Relaxed surfaces of Li5Mo8Be4Si12N32 (C2/m)

Miller indices refer to the conventional cell with roughly a = 9.9 Å, b = 5.7 Å, c = 20.1 Å, beta = 90.1°. A slab's termination, or an adsorbate's site, needn't be the most stable one. Unless it was free, the lattice is the bulk crystal's, which may come from another functional.

A (100) slab (12 Be, 15 Li, 24 Mo, 96 N and 36 Si atoms), relaxed in r2SCAN+rVV10:
183
Lattice="5.7616 0 0 0 20.3661 0 0 0 29.5492" pbc="T T F"
Li 1.396 10.807 6.948
Mo 1.422 5.223 7.373
Mo 4.305 5.225 7.381
Li 4.296 20.269 7.58
N 2.858 6.532 8.025
N 5.75 6.532 8.027
N 2.864 3.994 8.079
N 5.745 3.994 8.079
N 0.014 11.742 8.059
N 2.808 11.719 8.065
Si 0.053 8.306 8.18
Si 2.794 8.302 8.191
N 2.904 18.981 8.278
N 5.698 18.995 8.281
Be -0.001 2.35 8.521
Be 2.847 2.35 8.522
Si 4.292 12.196 8.701
Si 1.411 12.315 8.806
N 4.174 14.008 8.907
N 1.458 14.089 8.922
N 1.339 16.644 8.943
N 4.337 16.574 8.928
Si 1.42 18.462 8.935
N 1.423 1.743 9.018
N 4.304 1.699 8.962
N 4.304 8.664 9.031
Si 4.3 18.344 9.031
N 1.422 8.675 9.189
Mo 2.888 15.17 9.528
Mo 0.011 15.536 9.547
Li 0.04 0.084 9.787
Li 2.806 0.081 9.791
Mo 2.859 5.2 9.809
Mo 5.75 5.199 9.809
N 4.307 11.866 10.514
Si 4.305 2.168 10.642
N 4.305 3.956 10.629
N 1.417 11.889 10.552
N 1.424 18.91 10.631
Si 1.424 2.186 10.67
N 1.424 3.966 10.651
N 1.422 6.396 10.711
N 4.306 6.406 10.669
Si 4.307 8.16 10.7
N 4.304 18.843 10.687
Si 1.42 8.133 10.791
Si 2.872 12.341 11.308
Si 5.734 12.404 11.298
N 5.743 14.163 11.334
N 2.874 16.499 11.321
N 5.755 16.554 11.348
N 2.872 14.111 11.355
Be 0.002 18.442 11.424
Be 2.847 18.421 11.42
N 2.869 1.633 11.455
N 5.74 1.637 11.457
N 2.879 8.61 11.593
N 5.729 8.628 11.595
Mo 1.431 15.402 12.184
Mo 4.3 15.4 12.184
Li 1.424 0.063 12.334
Li 4.305 0.056 12.325
Mo 1.421 5.123 12.37
Mo 4.308 5.126 12.358
N 2.865 11.855 13.024
N 5.741 11.904 12.994
N 2.86 18.866 13.122
N 5.751 18.878 13.127
Be 2.869 2.089 13.185
Be 5.741 2.087 13.186
N 2.868 3.917 13.162
N 5.742 3.927 13.164
N 2.867 6.35 13.215
N 5.743 6.392 13.221
Si 2.872 8.048 13.222
Si 5.737 8.122 13.245
Si 1.413 12.414 13.801
Si 4.313 12.415 13.801
N 1.429 14.126 13.84
N 4.301 14.126 13.84
N 1.422 16.571 13.885
N 4.31 16.573 13.882
N 1.424 1.571 13.951
N 4.306 1.569 13.961
Si 1.425 18.346 13.971
Si 4.305 18.346 13.96
N 1.447 8.607 14.085
N 4.28 8.612 14.095
Mo 2.867 15.348 14.708
Mo 5.745 15.336 14.711
Li 2.866 0.029 14.775
Li 5.746 0.029 14.775
Mo 2.867 5.076 14.841
Mo 5.745 5.088 14.839
Li 2.864 10.212 14.775
N 1.447 11.817 15.464
N 4.28 11.812 15.455
Si 1.425 2.078 15.578
Si 4.305 2.078 15.589
N 1.424 18.853 15.598
N 4.306 18.855 15.588
N 1.422 3.852 15.664
N 4.31 3.851 15.667
N 1.429 6.298 15.709
N 4.301 6.297 15.709
Si 1.413 8.01 15.748
Si 4.313 8.009 15.748
Si 5.737 12.302 16.304
Si 2.872 12.376 16.327
N 5.743 14.032 16.328
N 2.867 14.073 16.334
N 5.751 1.546 16.422
N 2.86 1.558 16.427
N 2.868 16.507 16.388
N 5.742 16.497 16.385
Be 2.869 18.335 16.364
Be 5.741 18.337 16.363
N 2.865 8.569 16.525
N 5.741 8.52 16.555
Li 4.305 0.001 17.224
Mo 1.421 15.301 17.18
Mo 4.308 15.297 17.191
Li 1.424 20.361 17.216
Mo 1.431 5.022 17.366
Mo 4.3 5.024 17.366
N 2.879 11.814 17.956
N 5.729 11.796 17.954
Be 0.002 1.982 18.125
Be 2.847 2.003 18.129
N 2.869 18.791 18.094
N 5.74 18.787 18.092
N 2.874 3.925 18.228
N 5.755 3.87 18.202
N 2.872 6.313 18.195
N 5.743 6.26 18.215
Si 2.872 8.082 18.242
Si 5.734 8.02 18.251
Si 1.42 12.291 18.759
Si 4.307 12.264 18.849
N 1.422 14.028 18.838
N 1.424 1.514 18.918
N 4.304 1.58 18.862
N 4.306 14.018 18.88
N 1.424 16.457 18.899
N 4.305 16.468 18.92
Si 1.424 18.238 18.879
Si 4.305 18.256 18.907
N 1.417 8.535 18.997
N 4.307 8.558 19.035
Mo 2.859 15.224 19.74
Mo 5.75 15.225 19.741
Li 0.04 20.34 19.762
Li 2.806 20.343 19.758
Mo 0.011 4.888 20.002
Mo 2.888 5.254 20.021
N 1.422 11.749 20.36
Si 4.3 2.08 20.518
N 4.304 11.759 20.518
N 1.423 18.681 20.531
Si 1.42 1.962 20.614
N 1.339 3.78 20.606
N 4.337 3.85 20.621
N 1.458 6.335 20.627
N 4.174 6.416 20.642
N 4.304 18.724 20.587
Si 1.411 8.109 20.743
Si 4.292 8.228 20.848
Be -0.001 18.074 21.028
Be 2.847 18.074 21.027
N 2.904 1.443 21.271
N 5.698 1.429 21.268
Si 0.053 12.118 21.369
Si 2.794 12.122 21.358
N 0.014 8.682 21.49
N 2.808 8.705 21.484
N 2.858 13.891 21.524
N 5.75 13.892 21.522
N 2.864 16.429 21.47
N 5.745 16.43 21.47
Li 4.296 0.155 21.969
Mo 1.422 15.201 22.176
Mo 4.305 15.199 22.168
Li 1.396 9.617 22.601

A (021) slab (16 Be, 20 Li, 32 Mo, 128 N and 48 Si atoms), relaxed in r2SCAN+rVV10 with the first 91 atoms held:
244
Lattice="9.9796 0 0 4.8719 20.5685 0 0 0 25.7777" pbc="T T F"
Mo 2.435 4.755 10.846
Mo 7.425 4.755 10.841
Mo 4.9 15.179 10.863
Mo 9.892 15.194 10.865
N 4.113 5.997 11.025
N 9.102 5.998 11.014
N 8.239 16.369 11.032
N 13.232 16.356 11.03
Si 4.106 7.677 11.247
Si 9.096 7.674 11.267
N 10.751 8.278 11.32
Be 8.23 18.204 11.291
Be 13.221 18.207 11.292
N 5.762 8.272 11.363
N 6.524 18.67 11.357
N 11.515 18.665 11.356
Li 4.872 20.165 11.569
Li 9.862 20.165 11.569
N 3.337 1.097 11.781
N 8.327 1.092 11.78
Be 1.631 1.554 11.846
Be 6.622 1.557 11.846
N 4.1 11.483 11.817
N 9.09 11.489 11.775
Si 5.755 12.087 11.871
Si 10.745 12.084 11.89
N 1.619 3.406 12.107
N 6.612 3.393 12.106
N 5.749 13.763 12.123
N 10.739 13.765 12.113
Mo 4.959 4.567 12.272
Mo 9.951 4.582 12.274
Mo 7.427 15.006 12.296
Mo 12.416 15.007 12.292
N 6.605 5.809 12.447
N 1.62 5.857 12.454
N 5.729 16.193 12.458
N 10.718 16.192 12.465
Si 6.619 7.486 12.685
Si 11.597 7.559 12.695
Si 5.681 17.95 12.709
Si 10.671 17.949 12.711
N 8.272 8.025 12.761
N 3.307 8.073 12.768
N 9.038 18.461 12.783
N 14.028 18.461 12.782
Li 4.931 9.679 12.995
Li 7.367 19.963 12.995
Li 12.357 19.963 12.995
N 0.824 0.897 13.207
N 5.813 0.897 13.208
N 6.555 11.285 13.222
N 11.569 11.333 13.229
Si 4.181 1.408 13.281
Si 9.171 1.409 13.279
Si 8.244 11.799 13.295
Si 3.242 11.872 13.305
N 4.133 3.165 13.531
N 9.123 3.166 13.525
N 3.257 13.549 13.542
N 8.241 13.501 13.535
Mo 2.435 4.352 13.694
Mo 7.425 4.351 13.698
Mo 4.902 14.791 13.718
Mo 9.89 14.776 13.716
N 4.113 5.595 13.867
N 9.102 5.593 13.877
N 8.242 15.952 13.882
N 13.229 15.965 13.884
Si 4.106 7.271 14.119
Si 9.096 7.274 14.099
Be 8.231 17.804 14.144
Be 13.22 17.801 14.144
N 5.762 7.875 14.173
N 10.751 7.869 14.215
N 6.525 18.261 14.209
N 11.514 18.266 14.21
Li 4.872 19.762 14.421
Li 9.862 19.762 14.421
N 3.337 0.688 14.633
N 8.327 0.693 14.633
N 4.1 11.086 14.627
Be 1.632 1.154 14.698
Be 6.62 1.151 14.698
N 9.09 11.08 14.669
Si 5.755 11.681 14.743
Si 10.745 11.684 14.723
N 1.623 2.989 14.958
N 6.609 3.002 14.96
N 5.749 13.361 14.965
N 10.739 13.36 14.976
Li 2.058 0.117 7.466
Li 7.05 0.119 7.468
N 0.815 1.577 7.535
N 5.813 1.579 7.535
Li 6.213 10.181 7.517
N 11.617 12.151 7.549
N 6.647 12.054 7.596
N 3.448 14.417 7.647
N 3.983 3.898 7.738
N 8.957 3.898 7.736
N 8.428 14.365 7.667
Si 3.095 12.811 7.836
Si 8.117 12.757 7.841
Si 4.381 2.253 7.881
Si 9.365 2.255 7.88
N 3.915 6.437 7.917
N 8.908 6.428 7.918
Mo 2.492 5.049 8.034
Mo 7.469 5.061 8.043
Mo 4.763 15.806 8.071
Mo 9.771 15.76 8.077
N 8.368 16.892 8.237
N 13.354 16.919 8.246
N 5.734 8.65 8.507
Si 4.263 7.901 8.578
Si 9.269 7.879 8.587
N 10.683 8.707 8.6
N 6.584 19.134 8.588
N 11.571 19.145 8.595
Be 8.02 18.455 8.805
Be 13.005 18.477 8.817
Li 4.989 20.533 8.829
Li 9.979 20.529 8.829
Si 10.777 12.507 8.938
N 3.326 1.472 8.969
N 8.314 1.476 8.973
Be 1.647 1.982 9.044
Be 6.637 1.982 9.046
N 9.117 11.917 8.989
N 4.116 11.953 8.95
Si 5.766 12.511 8.976
N 5.787 14.235 9.185
N 10.758 14.227 9.217
N 1.604 3.761 9.257
N 6.589 3.771 9.261
Mo 4.955 4.997 9.338
Mo 9.943 4.981 9.333
Mo 7.445 15.433 9.418
Mo 12.425 15.42 9.41
N 1.595 6.193 9.54
N 6.583 6.224 9.564
N 5.769 16.622 9.606
N 10.753 16.618 9.609
Si 11.589 7.917 9.77
Si 6.59 7.964 9.792
Si 5.703 18.408 9.833
Si 10.691 18.405 9.831
N 3.274 8.4 9.907
N 8.266 8.434 9.915
N 9.064 18.917 9.944
N 14.058 18.924 9.949
Li 10.034 10.078 9.995
Li 7.379 20.381 10.186
Li 12.358 20.39 10.192
N 0.824 1.285 10.372
N 5.812 1.285 10.372
N 11.538 11.732 10.38
N 6.57 11.783 10.385
Si 4.2 1.814 10.483
Si 9.19 1.813 10.485
Si 3.25 12.186 10.454
Si 8.233 12.253 10.475
N 4.131 3.573 10.653
N 9.125 3.573 10.656
N 13.235 13.921 10.669
N 8.251 13.96 10.669
Mo 4.936 4.182 15.138
Mo 9.927 4.159 15.132
Mo 7.451 14.572 15.158
Mo 12.438 14.58 15.158
N 1.59 5.396 15.315
N 6.588 5.436 15.312
N 5.744 15.772 15.321
N 10.724 15.774 15.32
Si 11.607 7.108 15.522
Si 6.604 7.174 15.541
Si 5.671 17.55 15.522
Si 10.658 17.554 15.521
N 3.285 7.577 15.598
N 8.298 7.613 15.607
N 9.019 17.997 15.614
N 14.013 17.998 15.613
Li 12.287 19.526 15.948
N 0.808 0.482 16.016
N 5.797 0.484 16.011
Li 9.855 9.259 16.045
Li 7.304 19.524 15.951
N 11.583 10.922 16.062
N 6.604 10.959 16.075
Si 4.166 0.912 16.171
Si 9.155 0.904 16.175
Si 3.293 11.36 16.221
Si 8.265 11.426 16.23
N 4.074 2.737 16.395
N 9.06 2.725 16.412
N 3.294 13.125 16.434
N 8.296 13.153 16.475
Mo 2.402 3.937 16.567
Mo 7.383 3.934 16.561
Mo 4.93 14.352 16.635
Mo 9.935 14.372 16.638
N 8.289 15.568 16.747
N 13.274 15.566 16.721
N 4.063 5.141 16.794
N 9.056 5.113 16.783
N 5.74 7.417 17.027
N 10.71 7.427 16.999
Be 8.223 17.4 17.003
Be 13.209 17.408 16.994
N 6.557 17.842 17.001
N 11.549 17.844 16.995
Si 9.054 6.84 17.056
Si 4.072 6.908 17.054
Be 1.797 0.878 17.2
Be 6.783 0.878 17.199
N 3.25 0.318 17.446
N 8.233 0.309 17.444
N 9.182 10.644 17.396
Si 5.587 11.42 17.409
Si 10.604 11.457 17.403
N 4.137 10.688 17.479
N 1.491 2.47 17.73
N 6.47 2.469 17.718
Mo 5.066 3.569 17.913
Mo 10.067 3.562 17.914
N 5.95 12.925 18.016
N 10.928 12.95 18.01
Mo 7.35 14.329 17.968
Mo 12.39 14.313 17.952
Si 1.747 6.598 18.149
Si 5.492 17.144 18.096
Si 10.5 17.132 18.1
Si 6.74 6.577 18.151
N 5.884 15.469 18.207
N 10.9 15.461 18.2
N 1.402 4.976 18.278
N 6.404 4.955 18.288
N 3.208 7.231 18.441
N 8.214 7.196 18.443
N 9.015 17.611 18.536
N 13.985 17.61 18.536
Li 8.599 19.464 18.569
Li 13.564 19.46 18.578

A (20-1) slab (12 Be, 15 Li, 24 Mo, 96 N and 36 Si atoms), relaxed in r2SCAN+rVV10 with the first 76 atoms held:
183
Lattice="5.7616 0 0 2.8808 20.9404 0 0 0 29.1386" pbc="T T F"
N 1.444 3.504 11.552
N 4.318 3.504 11.552
N 2.881 1.084 11.792
N 5.762 1.089 11.793
Si 4.311 12.247 11.976
Si 7.212 12.247 11.976
N 1.435 5.885 12.143
N 4.326 5.885 12.143
Li 5.762 9.89 12.26
Li 4.321 20.36 12.26
Li 7.202 20.36 12.26
N 4.326 13.894 12.376
N 7.197 13.894 12.376
Si 1.45 7.532 12.543
Si 4.311 7.532 12.543
N 2.881 18.695 12.728
N 5.762 18.69 12.726
N 4.318 16.275 12.967
N 7.205 16.275 12.967
N 4.343 11.274 13.445
N 7.181 11.274 13.445
Si 4.32 17.99 13.426
Si 7.203 17.99 13.426
Mo 1.438 4.274 13.482
Mo 4.323 4.274 13.482
N 2.881 7.881 13.474
N 5.762 7.934 13.461
Mo 2.881 14.889 13.487
Mo 5.762 14.904 13.489
Be 2.881 1.144 13.56
Be 5.762 1.141 13.56
N 2.881 2.945 14
N 5.762 2.957 14.006
N 1.44 0.506 14.238
N 4.322 0.506 14.238
Si 2.881 11.582 14.388
Si 5.762 11.651 14.417
N 2.881 5.318 14.575
N 5.762 5.365 14.581
Li 2.881 19.779 14.686
Li 5.762 19.779 14.686
N 2.881 13.253 14.791
N 5.762 13.301 14.797
Si 2.881 6.967 14.955
Si 5.762 7.037 14.984
N 4.321 18.112 15.134
N 7.203 18.112 15.134
N 2.881 15.661 15.366
N 5.762 15.673 15.372
Be 2.881 17.477 15.812
Be 5.762 17.474 15.812
Si 1.439 0.629 15.946
Si 4.322 0.629 15.946
Mo 2.881 3.715 15.884
Mo 5.762 3.73 15.885
N 1.462 7.345 15.927
N 4.3 7.345 15.927
N 2.881 10.684 15.911
N 5.762 10.737 15.898
Mo 4.319 14.344 15.89
Mo 7.204 14.344 15.89
N 1.437 2.343 16.405
N 4.324 2.343 16.405
N 2.881 20.864 16.644
N 5.762 20.869 16.646
Si 4.331 11.087 16.829
Si 7.192 11.087 16.829
N 1.446 4.724 16.996
N 4.316 4.724 16.996
Li 2.881 8.729 17.112
Li 4.321 19.199 17.112
Li 7.202 19.199 17.112
N 4.316 12.733 17.229
N 7.207 12.733 17.229
Si 1.43 6.371 17.396
Si 4.331 6.371 17.396
Li 7.227 13.27 6.972
N 1.433 7.242 7.459
Si 1.438 9.123 7.491
N 4.367 15.041 7.518
N 7.197 15.087 7.514
Li 4.321 0.474 7.842
Li 1.448 0.464 7.855
N 4.272 17.469 8.125
N 7.308 17.515 8.136
N 2.888 20.005 8.078
N 5.763 19.999 8.075
Mo 5.733 15.799 8.312
Mo 2.856 16.297 8.459
Mo 1.448 5.858 8.615
Si 4.328 19.164 8.611
Si 7.203 19.195 8.619
Mo 4.312 5.614 8.706
Si 4.307 10.257 8.708
N 7.214 12.286 8.653
N 2.893 9.336 8.776
N 5.717 9.317 8.752
N 4.324 11.948 8.787
N 2.913 4.277 8.945
N 5.721 4.277 8.929
Be 2.88 2.601 9.111
Be 5.762 2.603 9.105
N 1.44 1.838 9.381
N 4.322 1.839 9.385
Si 5.824 12.637 9.492
Si 2.831 12.708 9.492
N 5.742 6.619 9.79
N 2.893 6.659 9.803
N 2.926 14.419 9.875
N 5.713 14.35 9.903
Li 2.888 20.739 10.026
Li 5.758 20.733 10.031
Si 5.751 8.286 10.124
Si 2.874 8.348 10.179
N 4.323 19.225 10.347
N 7.2 19.24 10.353
N 5.764 16.716 10.482
N 2.863 16.779 10.488
Mo 2.866 4.917 11.018
Mo 5.775 4.907 11.014
Mo 4.325 15.464 11.018
Mo 7.189 15.452 11.01
Be 2.878 18.573 10.987
Be 5.763 18.567 10.985
Si 1.441 1.8 11.116
Si 4.321 1.804 11.121
N 1.409 8.551 11.122
N 4.34 8.578 11.139
N 5.765 11.841 11.113
N 2.881 11.903 11.09
N 5.771 17.492 17.543
N 2.902 17.522 17.589
N 4.324 15.082 17.845
N 7.208 15.083 17.838
N 5.764 6.72 18.277
N 2.878 6.766 18.258
N 1.461 10.118 18.282
N 4.295 10.113 18.273
Si 4.357 16.822 18.261
Si 7.2 16.84 18.254
Be 5.731 0.018 18.385
Mo 1.439 3.169 18.358
Mo 4.315 3.175 18.396
Mo 2.882 13.692 18.378
Mo 5.765 13.69 18.371
Be 5.763 20.872 18.382
N 2.867 1.898 18.925
N 5.748 1.886 18.919
N 7.199 20.336 19.029
N 4.294 20.405 18.992
Si 5.745 10.308 19.239
Si 2.891 10.36 19.291
Li 3.053 18.584 19.443
N 5.75 4.245 19.527
N 2.881 4.262 19.501
N 2.887 11.989 19.808
N 5.758 11.96 19.785
Si 2.92 5.95 19.861
Si 5.72 5.932 19.866
N 4.317 16.84 19.991
N 7.23 16.832 19.956
N 2.882 14.44 20.337
N 5.77 14.453 20.323
Be 2.878 16.134 20.283
Be 5.788 16.194 20.278
Si 1.436 8.271 20.528
N 2.884 9.085 20.47
N 5.747 9.073 20.454
N 4.319 6.544 20.636
N 1.441 6.591 20.588
Si 7.14 19.863 20.65
Si 4.301 20.428 20.702
Mo 4.335 13.108 20.752
Mo 7.194 13.104 20.751
Mo 2.766 2.647 20.927
Mo 5.829 2.593 20.912
N 1.352 1.212 21.121
N 2.912 19.576 21.272
Si 4.323 8.246 21.443
N 5.682 19.72 21.409
Li 4.4 18.212 21.633
N 1.463 3.654 21.714
N 4.299 2.432 21.947

A (31-1) slab (16 Be, 20 Li, 32 Mo, 128 N and 48 Si atoms), relaxed in r2SCAN+rVV10 with the first 94 atoms held:
244
Lattice="9.9795 0 0 4.9308 20.5544 0 0 0 27.0008" pbc="T T F"
Li 2.495 0.195 11.359
Li 7.485 0.195 11.359
Li 4.96 10.472 11.359
N 11.621 8.818 11.598
N 6.604 8.866 11.588
Si 14.067 18.732 11.615
N 5.757 19.247 11.555
N 10.757 19.247 11.571
Si 3.292 8.267 11.671
Si 8.293 8.352 11.66
Be 9.105 18.791 11.654
N 3.308 6.587 11.898
N 8.295 6.649 11.895
N 4.109 16.979 11.897
N 9.109 16.955 11.913
Mo 9.948 5.343 12.06
Mo 4.975 5.36 12.082
Mo 7.454 15.796 12.089
Mo 12.43 15.763 12.064
N 8.294 4.196 12.229
N 9.113 14.538 12.249
N 4.127 14.551 12.242
N 3.311 4.16 12.252
Be 8.3 2.345 12.491
Si 3.337 2.407 12.532
N 5.772 12.269 12.533
Si 4.116 12.873 12.484
Si 9.106 12.858 12.465
N 1.669 1.887 12.592
N 6.649 1.892 12.574
N 10.764 12.275 12.579
Li 4.99 0.389 12.787
Li 9.98 0.389 12.787
N 4.147 9.058 12.994
N 9.138 9.064 13.04
Si 11.573 18.926 13.042
N 8.261 19.441 12.999
N 13.242 19.446 12.981
Si 5.805 8.475 13.108
Si 10.794 8.46 13.089
Be 6.61 18.989 13.082
N 5.797 6.796 13.324
N 10.784 6.783 13.331
N 6.616 17.137 13.344
N 11.599 17.173 13.321
Mo 7.457 5.537 13.485
Mo 2.481 5.57 13.509
Mo 4.963 15.991 13.514
Mo 9.936 15.973 13.491
N 5.801 4.378 13.661
N 10.801 4.354 13.676
N 6.616 14.684 13.678
N 11.602 14.746 13.675
Be 5.806 2.542 13.919
Si 6.617 12.981 13.913
Si 11.619 13.066 13.902
N 4.154 2.087 14.002
N 9.153 2.087 14.018
Si 0.844 2.602 13.958
N 3.29 12.515 13.975
N 8.306 12.467 13.985
Li 2.495 0.584 14.214
Li 7.485 0.584 14.214
Li 9.95 10.861 14.214
N 11.594 9.256 14.443
N 5.767 19.636 14.425
N 10.747 19.636 14.41
Si 3.304 8.742 14.515
Si 8.282 8.656 14.526
N 6.631 9.208 14.452
Si 9.077 19.121 14.47
Be 14.094 19.18 14.508
N 3.305 7.039 14.749
N 8.298 6.977 14.753
N 14.099 17.345 14.767
N 9.099 17.369 14.752
Mo 4.958 5.732 14.914
Mo 9.964 5.75 14.936
Mo 7.44 16.153 14.919
Mo 12.444 16.186 14.943
N 8.301 4.549 15.106
N 3.305 4.586 15.083
N 4.123 14.927 15.103
N 9.116 14.94 15.097
Be 3.31 2.734 15.346
Si 4.116 13.248 15.32
Si 9.106 13.263 15.339
N 1.66 2.281 15.429
N 6.658 2.276 15.446
Si 8.327 2.797 15.386
N 5.774 12.665 15.433
N 10.762 12.659 15.388
Li 4.99 0.779 15.641
Li 9.98 0.779 15.641
N 1.818 6.491 6.729
N 9.313 8.231 7.419
Si 10.796 7.576 7.514
N 8.126 18.863 7.497
N 6.481 16.511 7.607
Be 6.74 18.159 7.69
N 10.803 3.689 7.838
Mo 2.212 5.001 7.756
N 6.465 13.919 7.81
Mo 5.136 15.369 7.765
N 9.14 1.326 8.39
Li 9.644 10.202 8.365
N 8.264 11.665 8.367
Si 6.833 12.412 8.39
Si 0.602 2.109 8.503
Li 7.234 20.347 8.493
Li 12.113 20.386 8.528
Si 8.269 7.869 8.711
N 6.683 8.406 8.74
N 11.684 8.413 8.78
Si 9.158 18.421 8.767
N 5.75 18.853 8.788
N 10.751 18.948 8.825
N 3.444 6.236 8.938
Si 3.346 7.945 8.892
N 4.059 16.597 8.987
N 8.422 6.183 9.1
N 3.922 14.138 9.079
Mo 7.547 15.396 9.132
N 9.059 16.647 9.093
Be 14.245 18.29 9.107
Mo 4.929 4.912 9.248
Mo 12.389 15.53 9.227
N 3.378 3.806 9.295
Mo 9.922 4.936 9.264
N 9.06 14.152 9.44
N 1.77 1.492 9.522
N 8.287 3.73 9.538
Si 9.177 12.425 9.586
Si 8.253 1.982 9.708
N 10.734 11.825 9.718
N 5.748 11.958 9.728
N 6.64 1.412 9.802
Si 4.228 12.711 9.817
Li 14.842 20.517 9.789
Be 3.139 2.247 9.882
Si 5.891 8.084 10.135
N 13.272 19.049 10.141
Li 10.06 20.467 10.074
N 4.191 8.66 10.218
N 9.136 8.655 10.176
Si 6.613 18.528 10.24
Be 11.602 18.613 10.197
N 8.244 19.09 10.173
Si 10.761 8.137 10.256
N 5.785 6.352 10.433
N 11.657 16.774 10.434
N 10.799 6.402 10.466
N 6.599 16.756 10.458
Mo 7.515 5.143 10.62
Mo 2.473 5.173 10.599
Mo 4.92 15.558 10.587
Mo 9.881 15.607 10.594
N 5.76 3.944 10.776
N 10.789 3.952 10.795
N 11.595 14.334 10.753
N 6.61 14.375 10.763
Si 11.531 12.558 10.96
N 4.129 1.732 11.126
Si 5.846 2.184 11.096
N 3.308 12.121 11.114
Si 6.68 12.678 11.092
N 9.146 1.67 11.168
Be 0.73 2.236 11.172
N 8.276 12.134 11.161
Be 11.682 19.315 15.826
N 13.237 19.882 15.824
Si 5.744 8.912 15.909
N 4.134 9.437 15.854
N 9.154 9.388 15.859
Si 6.566 19.343 15.904
N 8.281 19.798 15.873
Si 10.88 8.892 16.062
N 5.806 7.172 16.229
N 6.653 17.58 16.227
N 11.588 17.579 16.199
N 10.805 7.146 16.256
Mo 2.552 5.924 16.412
Mo 7.492 5.976 16.405
Mo 4.909 16.378 16.364
Mo 9.93 16.35 16.41
N 5.815 4.78 16.543
N 10.742 4.737 16.566
N 11.595 15.122 16.564
N 6.619 15.15 16.584
Si 11.647 13.371 16.738
N 4.163 2.456 16.827
Be 0.811 2.915 16.8
Si 5.799 3.012 16.754
N 3.291 12.936 16.797
N 8.242 12.907 16.826
Li 2.345 1.066 16.93
N 9.121 2.475 16.858
Si 6.509 13.385 16.876
Be 9.271 19.285 17.113
Li 7.539 1.033 17.167
Si 8.219 8.864 17.175
N 5.768 20.112 17.197
N 6.678 9.542 17.297
N 11.629 9.645 17.301
Si 14.122 19.581 17.286
Si 3.237 9.185 17.457
N 14.021 17.84 17.498
N 10.634 20.067 17.455
N 3.421 7.422 17.582
Mo 12.496 16.696 17.727
N 9.039 17.729 17.706
Mo 10.007 5.98 17.769
Mo 7.459 16.625 17.771
Be 8.143 3.23 17.89
N 3.325 4.898 17.882
Mo 4.887 6.179 17.865
N 8.502 7.401 17.89
N 4.082 15.4 17.863
N 8.355 4.923 17.997
Si 9.183 13.705 17.962
N 8.956 15.34 18.129
N 1.654 2.588 18.181
N 6.656 2.678 18.207
Si 3.245 3.123 18.233
N 10.732 13.126 18.238
Si 4.133 13.73 18.218
N 5.682 13.064 18.277
Li 5.152 1.209 18.483
Li 10.246 1.165 18.468
Si 11.802 19.499 18.497
Si 5.618 9.044 18.593
N 13.248 20.272 18.6
N 4.219 9.855 18.69
N 11.582 17.915 19.145
Mo 7.311 6.132 19.232
N 5.964 7.563 19.218
Be 5.67 3.373 19.308
Mo 10.191 16.616 19.257
N 5.96 5.012 19.402
Li 4.327 11.643 19.415
N 4.277 2.685 19.502
Si 11.642 13.934 19.505
N 13.165 13.387 19.597
N 10.688 15.101 20.22
